Relaxed structures: Pm-3m NbO(100) on P-62m TaN(11-20)

3 cells of NbO(100) on 2 of TaN(11-20), with [011] along [0001]; the film is strained by +0.8% and −2.4% in the plane and +0.4% along its normal. The learned potential PET-MAD placed the film on the substrate, for up to three pairs of terminations. DFT then relaxed up to 6 Å on each side of the interface, with the rest of the substrate held and the rest of the film rigid, and the same atoms of each slab alone.

The interface (30 N, 27 Nb, 27 O and 30 Ta atoms), relaxed in r2SCAN+rVV10:
114
Lattice="-5.81 0 0 -2.905 -8.9941 0 0 0 38.4" pbc="T T F"
Ta -5.809 -8.982 7.336
Ta -2.904 -8.982 7.336
N -5.808 -4.482 7.591
N -2.903 -4.482 7.591
Ta -7.26 -5.995 7.691
Ta -4.355 -5.995 7.691
Ta -4.358 -2.973 7.683
Ta -1.453 -2.973 7.683
N -5.807 -7.386 8.531
N -2.902 -7.386 8.531
N -5.81 -1.587 8.526
N -2.905 -1.587 8.526
Ta -5.81 -4.496 9.967
Ta -2.905 -4.496 9.967
Ta -7.26 -7.5 10.13
Ta -4.355 -7.5 10.13
Ta -4.355 -1.488 10.129
Ta -1.45 -1.488 10.129
N -5.809 -8.991 10.692
N -2.904 -8.991 10.692
N -5.809 -6.209 11.076
N -2.905 -6.209 11.076
N -5.808 -2.783 11.074
N -2.903 -2.783 11.074
Ta -7.262 -5.996 12.69
Ta -4.357 -5.996 12.69
Ta -4.357 -2.998 12.69
Ta -1.452 -2.998 12.69
Ta -2.905 0 12.69
Ta 0 0 12.69
N -5.81 -4.497 13.247
N -2.905 -4.497 13.247
N -5.81 -7.228 13.71
N -2.905 -7.228 13.71
N -5.81 -1.766 13.71
N -2.905 -1.766 13.71
Ta -7.263 -7.489 15.285
Ta -4.357 -7.488 15.285
Ta -5.81 -4.497 15.283
Ta -2.905 -4.496 15.283
Ta -4.358 -1.505 15.285
Ta -1.452 -1.505 15.285
N -2.905 0 15.826
N 0 0 15.827
N -2.905 -6.251 16.301
N -5.809 -6.25 16.3
N -5.81 -2.742 16.302
N -2.905 -2.744 16.3
Ta -7.264 -6.016 17.887
Ta -4.355 -6.018 17.889
Ta -4.36 -2.975 17.889
Ta -1.45 -2.977 17.887
Ta -2.905 0 17.867
Ta 0 0.001 17.874
N -5.809 -4.493 18.67
N -2.905 -4.5 18.671
N -5.811 -7.244 18.863
N -2.905 -7.243 18.854
N -5.81 -1.75 18.854
N -2.904 -1.749 18.863
Nb -7.271 -7.465 20.459
Nb -4.349 -7.466 20.463
Nb -4.358 -4.497 20.467
Nb -1.453 -4.496 20.471
Nb -4.366 -1.527 20.463
Nb -1.443 -1.528 20.459
O -2.905 0 20.869
O -2.905 -5.958 20.977
O -5.809 -3.036 20.981
O -7.264 -7.492 22.599
O -4.355 -7.492 22.601
Nb -5.81 -5.996 22.585
O -7.261 -4.496 22.629
O -4.359 -4.495 22.627
Nb -2.904 -2.997 22.585
O -4.36 -1.501 22.601
O -1.449 -1.502 22.599
Nb 0.001 0.001 22.597
Nb -7.263 -7.495 24.69
Nb -4.356 -7.495 24.693
O -2.904 -5.997 24.664
Nb -4.357 -4.497 24.697
Nb -1.452 -4.497 24.701
O -5.81 -2.996 24.664
Nb -4.357 -1.499 24.693
Nb -1.452 -1.497 24.69
O -2.905 0.001 24.66
Nb -5.809 -5.996 26.732
Nb -2.904 -2.998 26.732
Nb -5.809 0 26.732
O -7.264 -7.492 26.802
O -4.357 -7.493 26.802
O -4.359 -4.494 26.802
O -1.452 -4.495 26.802
O -4.357 -1.497 26.802
O -1.454 -1.496 26.802
O -2.905 -5.997 28.822
O -5.81 -2.999 28.822
O -2.905 -0.001 28.822
Nb -7.266 -7.494 29.001
Nb -4.352 -7.499 29
Nb -7.257 -4.501 29
Nb -4.361 -4.496 29.001
Nb -4.352 -1.503 29
Nb -1.456 -1.498 29.001
Nb -2.902 -8.987 30.9
Nb -5.807 -5.989 30.9
Nb -2.902 -2.991 30.9
O -7.264 -7.492 31.031
O -4.356 -7.491 31.029
O -4.359 -4.494 31.031
O -1.451 -4.493 31.029
O -4.356 -1.495 31.029
O -1.454 -1.496 31.031

The strained slab of Pm-3m NbO(100) alone (27 Nb and 27 O atoms), relaxed in r2SCAN+rVV10:
54
Lattice="-5.81 0 0 -2.905 -8.9941 0 0 0 25.6" pbc="T T F"
O -2.914 -6.008 7.225
O -2.914 -0.008 7.232
O -5.819 -3.008 7.256
Nb -7.275 -7.507 7.844
Nb -4.364 -7.506 7.845
Nb -4.361 -4.51 7.845
Nb -1.465 -4.511 7.847
Nb -4.364 -1.507 7.848
Nb -1.466 -1.508 7.845
Nb -5.819 -6.008 9.765
Nb -2.914 -3.008 9.762
Nb -0.01 -0.009 9.76
O -7.271 -7.506 9.929
O -4.368 -7.506 9.932
O -4.371 -4.505 9.927
O -1.457 -4.504 9.93
O -4.371 -1.513 9.931
O -1.458 -1.514 9.928
Nb -7.271 -7.505 12.035
Nb -4.367 -7.507 12.041
O -2.915 -6.006 11.978
Nb -4.368 -4.507 12.035
Nb -1.461 -4.51 12.041
O -5.82 -3.009 11.983
Nb -4.367 -1.512 12.043
Nb -1.462 -1.51 12.036
O -2.915 -0.012 11.98
O -7.274 -7.504 14.138
O -4.367 -7.505 14.138
Nb -5.819 -6.008 14.068
O -4.369 -4.506 14.138
O -1.462 -4.507 14.138
Nb -2.914 -3.01 14.068
O -4.367 -1.509 14.138
O -1.464 -1.508 14.138
Nb -0.009 -0.011 14.068
O -2.915 -6.008 16.158
O -5.82 -3.01 16.158
O -2.915 -0.012 16.158
Nb -7.275 -7.506 16.337
Nb -4.362 -7.511 16.335
Nb -7.267 -4.513 16.335
Nb -4.37 -4.508 16.337
Nb -4.362 -1.515 16.335
Nb -1.466 -1.51 16.337
Nb -5.817 -6 18.236
Nb -2.912 -3.002 18.236
Nb -0.007 -0.004 18.236
O -7.274 -7.503 18.366
O -4.366 -7.503 18.365
O -4.369 -4.505 18.366
O -1.461 -4.505 18.365
O -4.366 -1.507 18.365
O -1.464 -1.507 18.366
